Relaxed structures: R-3m CsICl2(10-11) on C2/c GdNbO4(010)

4 cells of CsICl2(10-11) on 4 of GdNbO4(010), with [01-1-1] along [101]; the film is strained by +0.0% and −2.8% in the plane and +1.3% along its normal. The learned potential PET-MAD placed the film on the substrate, for up to three pairs of terminations. DFT then relaxed up to 6 Å on each side of the interface, with the rest of the substrate held and the rest of the film rigid, and the same atoms of each slab alone.

The interface (32 Cl, 16 Cs, 32 Gd, 16 I, 32 Nb and 128 O atoms), relaxed in r2SCAN+rVV10:
256
Lattice="0.3977 5.3099 0 -20.38 0 0 0 0 56" pbc="T T F"
O -17.576 1.103 6.812
O -12.481 1.103 6.812
O -7.386 1.103 6.812
O -2.292 1.103 6.812
O -15.137 4.219 6.813
O -10.042 4.219 6.813
O -4.947 4.219 6.813
O 0.148 4.219 6.813
Gd -18.907 2.656 7.8
Gd -13.812 2.656 7.8
Gd -8.717 2.656 7.8
Gd -3.622 2.656 7.8
Nb -16.559 0.003 7.858
Nb -11.464 0.003 7.858
Nb -6.369 0.003 7.858
Nb -1.274 0.003 7.858
O -15.331 1.275 8.679
O -10.236 1.275 8.679
O -5.141 1.275 8.679
O -0.046 1.275 8.679
O -17.384 4.035 8.674
O -12.289 4.035 8.674
O -7.194 4.035 8.674
O -2.099 4.035 8.674
O -17.936 1.322 9.49
O -12.841 1.322 9.49
O -7.746 1.322 9.49
O -2.651 1.322 9.49
O -19.875 3.988 9.49
O -14.78 3.988 9.49
O -9.685 3.988 9.49
O -4.59 3.988 9.49
Nb -19.107 0.002 10.261
Nb -14.012 0.002 10.261
Nb -8.917 0.002 10.261
Nb -3.822 0.002 10.261
Gd -16.358 2.656 10.504
Gd -11.263 2.656 10.504
Gd -6.168 2.656 10.504
Gd -1.073 2.656 10.504
O -15.228 0.846 11.379
O -10.133 0.846 11.379
O -5.038 0.846 11.379
O 0.057 0.846 11.379
O -17.491 4.465 11.377
O -12.396 4.465 11.377
O -7.301 4.465 11.377
O -2.206 4.465 11.377
O -17.714 1.815 12.254
O -12.619 1.815 12.254
O -7.524 1.815 12.254
O -2.429 1.815 12.254
O -20.101 3.495 12.254
O -15.006 3.495 12.254
O -9.911 3.495 12.254
O -4.816 3.495 12.254
Gd -16.559 0 13.149
Gd -11.464 0 13.149
Gd -6.369 0 13.149
Gd -1.274 0 13.149
Nb -18.907 2.655 13.395
Nb -13.812 2.655 13.395
Nb -8.717 2.655 13.395
Nb -3.622 2.655 13.395
O -20.058 1.356 14.216
O -14.963 1.356 14.216
O -9.868 1.356 14.216
O -4.773 1.356 14.216
O -17.757 3.954 14.216
O -12.662 3.954 14.216
O -7.567 3.954 14.216
O -2.472 3.954 14.216
O -17.51 1.356 14.921
O -12.416 1.356 14.921
O -7.321 1.356 14.921
O -2.226 1.356 14.921
O -15.209 3.954 14.921
O -10.114 3.954 14.921
O -5.019 3.954 14.921
O 0.076 3.954 14.921
Nb -16.36 2.655 15.742
Nb -11.265 2.655 15.742
Nb -6.17 2.655 15.742
Nb -1.075 2.655 15.742
Gd -19.106 0 15.988
Gd -14.011 0 15.988
Gd -8.916 0 15.988
Gd -3.821 0 15.988
O -15.166 1.815 16.884
O -10.071 1.815 16.884
O -4.976 1.815 16.884
O 0.119 1.815 16.884
O -17.553 3.495 16.884
O -12.459 3.495 16.884
O -7.364 3.495 16.884
O -2.268 3.495 16.884
O -17.752 0.84 17.761
O -12.657 0.84 17.761
O -7.562 0.84 17.761
O -2.467 0.84 17.761
O -14.967 4.47 17.761
O -9.872 4.47 17.761
O -4.777 4.47 17.761
O 0.318 4.47 17.761
Gd -18.907 2.655 18.656
Gd -13.812 2.655 18.656
Gd -8.717 2.655 18.656
Gd -3.622 2.655 18.656
Nb -16.559 0 18.902
Nb -11.464 0 18.902
Nb -6.369 0 18.902
Nb -1.274 0 18.902
O -15.408 1.299 19.724
O -10.313 1.299 19.724
O -5.218 1.299 19.724
O -0.123 1.299 19.724
O -17.312 4.011 19.724
O -12.217 4.011 19.724
O -7.122 4.011 19.724
O -2.027 4.011 19.724
O -17.956 1.299 20.428
O -12.861 1.299 20.428
O -7.766 1.299 20.428
O -2.671 1.299 20.428
O -19.859 4.011 20.428
O -14.764 4.011 20.428
O -9.669 4.011 20.428
O -4.574 4.011 20.428
Nb -19.106 0 21.249
Nb -14.011 0 21.249
Nb -8.916 0 21.249
Nb -3.821 0 21.249
Gd -16.36 2.655 21.496
Gd -11.265 2.655 21.496
Gd -6.17 2.655 21.496
Gd -1.075 2.655 21.496
O -20.3 0.84 22.391
O -15.205 0.84 22.391
O -10.11 0.84 22.391
O -5.015 0.84 22.391
O -17.515 4.47 22.391
O -12.42 4.47 22.391
O -7.325 4.47 22.391
O -2.23 4.47 22.391
O -17.719 1.814 23.267
O -12.634 1.79 23.253
O -7.521 1.801 23.294
O -2.435 1.809 23.285
O -20.107 3.506 23.278
O -15.008 3.516 23.259
O -9.916 3.476 23.299
O -4.813 3.503 23.281
Gd -16.572 0.008 24.161
Gd -11.061 5.292 24.151
Gd -5.942 5.307 24.181
Gd -0.893 5.308 24.176
Nb -13.831 2.642 24.381
Nb -8.715 2.626 24.438
Nb -18.919 2.651 24.411
Nb -3.617 2.666 24.438
O -9.926 1.342 25.222
O -20.1 1.352 25.187
O -15.003 1.368 25.194
O -4.83 1.389 25.238
O -17.715 3.947 25.194
O -12.584 3.868 25.195
O -2.405 3.927 25.216
O -7.562 3.979 25.201
O -12.494 1.278 25.921
O -17.627 1.384 25.942
O -2.314 1.335 25.981
O -7.477 1.434 25.995
O -15.104 3.949 25.963
O -10.078 3.924 26.026
O -4.867 3.941 25.958
O 0.174 3.935 26.002
Nb -11.38 2.642 26.697
Nb -16.395 2.691 26.715
Nb -6.141 2.679 26.733
Nb -1.075 2.629 26.771
Gd -19.108 0.02 26.95
Gd -14.03 0.047 27.003
Gd -8.505 5.261 26.957
Gd -3.787 0.028 27.075
O -15.494 1.587 27.845
O -12.515 3.47 27.794
O -6.934 3.902 27.831
O -10.341 1.537 27.915
O -5.342 1.542 27.888
O -0.038 1.612 27.875
O -2.11 3.602 27.884
O -17.31 3.767 27.862
I -9.514 2.963 29.374
Cl -13.205 0.55 29.548
Cl -3.083 0.653 29.661
I -18.388 0.46 30.354
Cs -14.951 3.218 30.445
Cl -8.272 4.749 30.668
Cl -18.382 3.087 30.849
Cs -6.094 1.725 30.892
Cs -1.484 3.162 31.085
Cs -11.2 5.136 32.262
Cl -4.62 4.164 32.641
Cl -14.931 0.985 33.162
Cl -9.577 2.213 33.253
Cl -19.859 4.989 33.436
I -3.493 0.372 34.03
I -13.477 2.728 34.285
I -18.698 1.422 34.364
I -8.139 4.008 34.377
Cl -7.169 0.526 35.422
Cl -1.975 1.854 35.422
Cl -17.16 3.182 35.422
Cl -11.966 4.509 35.422
Cs -15.531 0.273 36.863
Cs -10.337 1.6 36.863
Cs -5.143 2.928 36.863
Cs 0.052 4.255 36.863
Cl -3.516 0.02 38.302
Cl -18.702 1.347 38.302
Cl -13.507 2.675 38.302
Cl -8.313 4.002 38.302
I -7.225 0.459 39.366
I -2.03 1.786 39.366
I -17.216 3.114 39.366
I -12.021 4.441 39.366
Cl -10.933 0.897 40.428
Cl -5.738 2.224 40.428
Cl -0.544 3.552 40.428
Cl -15.73 4.88 40.428
Cs -19.295 0.643 41.869
Cs -14.101 1.971 41.869
Cs -8.906 3.298 41.869
Cs -3.712 4.626 41.869
Cl -7.28 0.39 43.307
Cl -2.085 1.718 43.307
Cl -17.271 3.045 43.307
Cl -12.076 4.373 43.307
I -10.983 0.836 44.368
I -5.791 2.126 44.422
I -0.595 3.491 44.368
I -15.782 4.78 44.422
Cl -9.482 2.616 45.374
Cl -19.473 5.271 45.374
Cl -14.709 1.221 45.56
Cl -4.32 3.876 45.56
Cs -2.577 1.08 46.846
Cs -17.83 2.285 46.842
Cs -12.569 3.735 46.846
Cs -7.441 4.94 46.842
Cl -12.67 1.073 49.01
Cl -7.681 2.255 49.03
Cl -2.281 3.728 49.01
Cl -17.672 4.91 49.03
I -10.179 1.669 49.128
I 0.21 4.324 49.128

The strained slab of R-3m CsICl2(10-11) alone (32 Cl, 16 Cs and 16 I atoms), relaxed in r2SCAN+rVV10:
64
Lattice="0.3977 5.3099 0 -20.38 0 0 0 0 33.6" pbc="T T F"
I -19.42 0.497 7.097
I -9.133 3.147 7.101
Cl -16.922 1.067 7.167
Cl -11.63 2.54 7.227
Cl -6.638 3.738 7.152
Cl -1.14 5.194 7.195
Cs -6.746 1.074 9.296
Cs -1.459 2.508 9.318
Cs -16.707 3.713 9.308
Cs -11.478 5.165 9.345
Cl -4.601 3.584 10.629
Cl -14.998 0.914 10.671
Cl -9.835 2.197 10.822
Cl -19.82 4.854 10.811
I -3.521 0.03 11.742
I -18.709 1.321 11.799
I -13.515 2.677 11.762
I -8.322 3.976 11.801
Cl -7.22 0.455 12.851
Cl -2.026 1.782 12.851
Cl -17.211 3.11 12.851
Cl -12.017 4.437 12.851
Cs -15.583 0.201 14.291
Cs -10.388 1.528 14.291
Cs -5.194 2.856 14.291
Cs 0.001 4.183 14.291
Cl -18.753 1.275 15.73
Cl -13.558 2.603 15.73
Cl -8.364 3.93 15.73
Cl -3.169 5.258 15.73
I -7.276 0.387 16.794
I -2.081 1.714 16.794
I -17.267 3.042 16.794
I -12.072 4.37 16.794
Cl -10.984 0.825 17.856
Cl -5.789 2.153 17.856
Cl -0.595 3.48 17.856
Cl -15.781 4.808 17.856
Cs -19.346 0.571 19.297
Cs -14.152 1.899 19.297
Cs -8.957 3.226 19.297
Cs -3.763 4.554 19.297
Cl -7.331 0.318 20.735
Cl -2.136 1.646 20.735
Cl -17.322 2.973 20.735
Cl -12.128 4.301 20.735
I -11.034 0.764 21.796
I -5.842 2.054 21.85
I -0.646 3.419 21.796
I -15.833 4.709 21.85
Cl -9.533 2.544 22.802
Cl -19.524 5.199 22.802
Cl -14.76 1.149 22.988
Cl -4.372 3.804 22.988
Cs -2.628 1.008 24.274
Cs -17.881 2.213 24.27
Cs -12.62 3.663 24.274
Cs -7.492 4.868 24.27
Cl -12.721 1.002 26.438
Cl -2.332 3.657 26.438
Cl -7.732 2.183 26.458
Cl -17.723 4.838 26.458
I -10.23 1.597 26.556
I 0.159 4.252 26.556

The interface (32 Cl, 16 Cs, 32 Gd, 16 I, 32 Nb and 128 O atoms), relaxed in r2SCAN+rVV10:
256
Lattice="0.3977 5.3099 0 -20.38 0 0 0 0 57.6" pbc="T T F"
O -17.576 1.103 6.923
O -12.481 1.103 6.923
O -7.386 1.103 6.923
O -2.292 1.103 6.923
O -15.137 4.219 6.924
O -10.042 4.219 6.924
O -4.947 4.219 6.924
O 0.148 4.219 6.924
Gd -18.907 2.656 7.91
Gd -13.812 2.656 7.91
Gd -8.717 2.656 7.91
Gd -3.622 2.656 7.91
Nb -16.559 0.003 7.969
Nb -11.464 0.003 7.969
Nb -6.369 0.003 7.969
Nb -1.274 0.003 7.969
O -15.331 1.275 8.79
O -10.236 1.275 8.79
O -5.141 1.275 8.79
O -0.046 1.275 8.79
O -17.384 4.035 8.785
O -12.289 4.035 8.785
O -7.194 4.035 8.785
O -2.099 4.035 8.785
O -17.936 1.322 9.6
O -12.841 1.322 9.6
O -7.746 1.322 9.6
O -2.651 1.322 9.6
O -19.875 3.988 9.601
O -14.78 3.988 9.601
O -9.685 3.988 9.601
O -4.59 3.988 9.601
Nb -19.107 0.002 10.372
Nb -14.012 0.002 10.372
Nb -8.917 0.002 10.372
Nb -3.822 0.002 10.372
Gd -16.358 2.656 10.614
Gd -11.263 2.656 10.614
Gd -6.168 2.656 10.614
Gd -1.073 2.656 10.614
O -15.228 0.846 11.49
O -10.133 0.846 11.49
O -5.038 0.846 11.49
O 0.057 0.846 11.49
O -17.491 4.465 11.487
O -12.396 4.465 11.487
O -7.301 4.465 11.487
O -2.206 4.465 11.487
O -17.714 1.815 12.364
O -12.619 1.815 12.364
O -7.524 1.815 12.364
O -2.429 1.815 12.364
O -20.101 3.495 12.364
O -15.006 3.495 12.364
O -9.911 3.495 12.364
O -4.816 3.495 12.364
Gd -16.559 0 13.259
Gd -11.464 0 13.259
Gd -6.369 0 13.259
Gd -1.274 0 13.259
Nb -18.907 2.655 13.506
Nb -13.812 2.655 13.506
Nb -8.717 2.655 13.506
Nb -3.622 2.655 13.506
O -20.058 1.356 14.327
O -14.963 1.356 14.327
O -9.868 1.356 14.327
O -4.773 1.356 14.327
O -17.757 3.954 14.327
O -12.662 3.954 14.327
O -7.567 3.954 14.327
O -2.472 3.954 14.327
O -17.51 1.356 15.031
O -12.416 1.356 15.031
O -7.321 1.356 15.031
O -2.226 1.356 15.031
O -15.209 3.954 15.031
O -10.114 3.954 15.031
O -5.019 3.954 15.031
O 0.076 3.954 15.031
Nb -16.36 2.655 15.852
Nb -11.265 2.655 15.852
Nb -6.17 2.655 15.852
Nb -1.075 2.655 15.852
Gd -19.106 0 16.099
Gd -14.011 0 16.099
Gd -8.916 0 16.099
Gd -3.821 0 16.099
O -15.166 1.815 16.994
O -10.071 1.815 16.994
O -4.976 1.815 16.994
O 0.119 1.815 16.994
O -17.553 3.495 16.994
O -12.459 3.495 16.994
O -7.364 3.495 16.994
O -2.268 3.495 16.994
O -17.752 0.84 17.871
O -12.657 0.84 17.871
O -7.562 0.84 17.871
O -2.467 0.84 17.871
O -14.967 4.47 17.871
O -9.872 4.47 17.871
O -4.777 4.47 17.871
O 0.318 4.47 17.871
Gd -18.907 2.655 18.766
Gd -13.812 2.655 18.766
Gd -8.717 2.655 18.766
Gd -3.622 2.655 18.766
Nb -16.559 0 19.013
Nb -11.464 0 19.013
Nb -6.369 0 19.013
Nb -1.274 0 19.013
O -15.408 1.299 19.834
O -10.313 1.299 19.834
O -5.218 1.299 19.834
O -0.123 1.299 19.834
O -17.312 4.011 19.834
O -12.217 4.011 19.834
O -7.122 4.011 19.834
O -2.027 4.011 19.834
O -17.956 1.299 20.538
O -12.861 1.299 20.538
O -7.766 1.299 20.538
O -2.671 1.299 20.538
O -19.859 4.011 20.538
O -14.764 4.011 20.538
O -9.669 4.011 20.538
O -4.574 4.011 20.538
Nb -19.106 0 21.36
Nb -14.011 0 21.36
Nb -8.916 0 21.36
Nb -3.821 0 21.36
Gd -16.36 2.655 21.606
Gd -11.265 2.655 21.606
Gd -6.17 2.655 21.606
Gd -1.075 2.655 21.606
O -20.3 0.84 22.501
O -15.205 0.84 22.501
O -10.11 0.84 22.501
O -5.015 0.84 22.501
O -17.515 4.47 22.501
O -12.42 4.47 22.501
O -7.325 4.47 22.501
O -2.23 4.47 22.501
O -17.72 1.804 23.389
O -12.62 1.808 23.385
O -7.512 1.805 23.396
O -2.422 1.809 23.394
O -20.11 3.505 23.403
O -15.016 3.502 23.397
O -9.905 3.502 23.372
O -4.811 3.502 23.381
Gd -16.556 0.001 24.291
Gd -1.259 0.013 24.28
Gd -11.067 5.306 24.279
Gd -5.993 5.297 24.279
Nb -18.903 2.657 24.527
Nb -13.809 2.654 24.522
Nb -8.724 2.654 24.52
Nb -3.631 2.65 24.521
O -9.874 1.336 25.29
O -4.791 1.319 25.284
O -15.007 1.382 25.324
O -7.525 3.926 25.324
O -2.41 3.938 25.316
O -17.757 3.969 25.298
O -12.661 3.968 25.305
O -20.111 1.398 25.352
O -10.037 3.945 26.045
O -17.592 1.337 26.092
O -7.375 1.334 26.13
O -12.501 1.358 26.085
O -2.323 1.391 26.106
O -4.897 3.885 26.066
O -15.165 3.994 26.129
O 0.14 3.993 26.135
Nb -16.36 2.646 26.876
Nb -6.135 2.61 26.904
Nb -11.268 2.664 26.867
Nb -1.105 2.704 26.874
Gd -3.431 5.296 27.004
Gd -19.113 0.024 27.109
Gd -14.006 0.007 27.101
Gd -8.528 5.272 27.074
O -10.232 1.648 27.934
O -17.492 3.595 27.936
O -5.097 1.557 28
O -15.312 1.668 27.988
O -0.147 1.65 28.017
O -12.28 3.697 27.962
O -7.058 3.723 27.977
O -2.061 3.763 28.051
Cl -9.616 4.477 29.621
Cl -18.75 5.288 30.176
Cl -13.645 5.065 30.323
I -8.191 0.796 30.357
I -16.152 5.131 30.381
Cs -0.464 2.779 30.776
Cl -6.438 2.462 31.202
Cs -14.872 2.28 32.627
Cs -4.69 4.987 32.6
Cs -9.624 3.423 32.719
Cl -2.792 2.203 33.401
Cl -18.042 3.368 33.72
Cl -12.809 4.617 33.911
Cl -8.08 0.573 34.13
I -1.318 3.885 34.764
I -16.611 5.087 34.859
I -11.759 1.073 34.993
I -6.563 2.373 35.098
Cl -0.285 0.199 36.061
Cl -15.47 1.526 36.061
Cl -10.276 2.854 36.061
Cl -5.082 4.181 36.061
Cs -3.453 1.273 37.502
Cs -18.638 2.6 37.502
Cs -13.444 3.928 37.502
Cs -8.249 5.255 37.502
Cl -11.817 1.02 38.94
Cl -6.623 2.347 38.94
Cl -1.428 3.675 38.94
Cl -16.614 5.002 38.94
I -0.34 0.131 40.004
I -15.526 1.459 40.004
I -10.332 2.786 40.004
I -5.137 4.114 40.004
Cl -4.049 0.57 41.067
Cl -19.234 1.897 41.067
Cl -14.04 3.225 41.067
Cl -8.845 4.552 41.067
Cs -12.411 0.316 42.507
Cs -7.217 1.643 42.507
Cs -2.022 2.971 42.507
Cs -17.208 4.298 42.507
Cl -0.396 0.063 43.946
Cl -15.581 1.39 43.946
Cl -10.387 2.718 43.946
Cl -5.192 4.045 43.946
I -19.285 1.847 44.96
I -8.896 4.502 44.96
I -4.099 0.433 45.141
I -14.09 3.088 45.141
Cl -7.775 0.966 45.963
Cl -17.766 3.621 45.963
Cl -2.651 2.142 46.386
Cl -12.643 4.797 46.386
Cs -16.261 0.746 47.489
Cs -10.719 2.006 47.516
Cs -5.872 3.401 47.489
Cs -0.33 4.661 47.516
Cl -19.382 1.866 49.034
Cl -8.993 4.521 49.034
I -7.451 0.75 49.969
I -17.442 3.405 49.969
Cl -5.526 2.169 50.657
Cl -15.517 4.824 50.657

The strained slab of R-3m CsICl2(10-11) alone (32 Cl, 16 Cs and 16 I atoms), relaxed in r2SCAN+rVV10:
64
Lattice="0.3977 5.3099 0 -20.38 0 0 0 0 34.56" pbc="T T F"
Cl -10.27 4.866 6.711
I -8.642 0.842 7.309
I -17.436 4.159 7.501
Cl -14.944 4.716 7.522
Cl -19.956 3.59 7.646
Cl -6.574 2.306 8.195
Cs -4.842 4.838 9.617
Cs -15.004 2.059 9.668
Cs -20.133 0.9 9.767
Cs -9.651 3.472 9.752
Cl -2.946 2.054 10.914
Cl -12.867 4.589 11.031
Cl -18.114 3.222 11.228
Cl -8.143 0.572 11.262
I -11.809 1.048 12.148
I -1.456 3.763 12.097
I -6.627 2.348 12.248
I -16.607 5.003 12.208
Cl -0.334 0.16 13.258
Cl -15.519 1.488 13.258
Cl -10.325 2.815 13.258
Cl -5.13 4.142 13.258
Cs -3.502 1.234 14.698
Cs -18.687 2.561 14.698
Cs -13.493 3.889 14.698
Cs -8.298 5.216 14.698
Cl -11.866 0.981 16.137
Cl -6.672 2.308 16.137
Cl -1.477 3.635 16.137
Cl -16.663 4.963 16.137
I -0.389 0.092 17.201
I -15.575 1.42 17.201
I -10.38 2.747 17.201
I -5.186 4.075 17.201
Cl -4.097 0.53 18.263
Cl -19.283 1.858 18.263
Cl -14.088 3.186 18.263
Cl -8.894 4.513 18.263
Cs -12.46 0.277 19.704
Cs -7.265 1.604 19.704
Cs -2.071 2.932 19.704
Cs -17.256 4.259 19.704
Cl -0.444 0.024 21.142
Cl -15.63 1.351 21.142
Cl -10.435 2.679 21.142
Cl -5.241 4.006 21.142
I -19.334 1.808 22.157
I -8.945 4.463 22.157
I -4.148 0.395 22.337
I -14.139 3.049 22.337
Cl -7.824 0.927 23.159
Cl -17.815 3.582 23.159
Cl -2.7 2.103 23.583
Cl -12.691 4.758 23.583
Cs -16.309 0.707 24.686
Cs -10.767 1.967 24.713
Cs -5.921 3.362 24.686
Cs -0.378 4.622 24.713
Cl -19.43 1.827 26.231
Cl -9.042 4.482 26.231
I -7.5 0.711 27.166
I -17.491 3.366 27.166
Cl -5.574 2.13 27.854
Cl -15.565 4.785 27.854
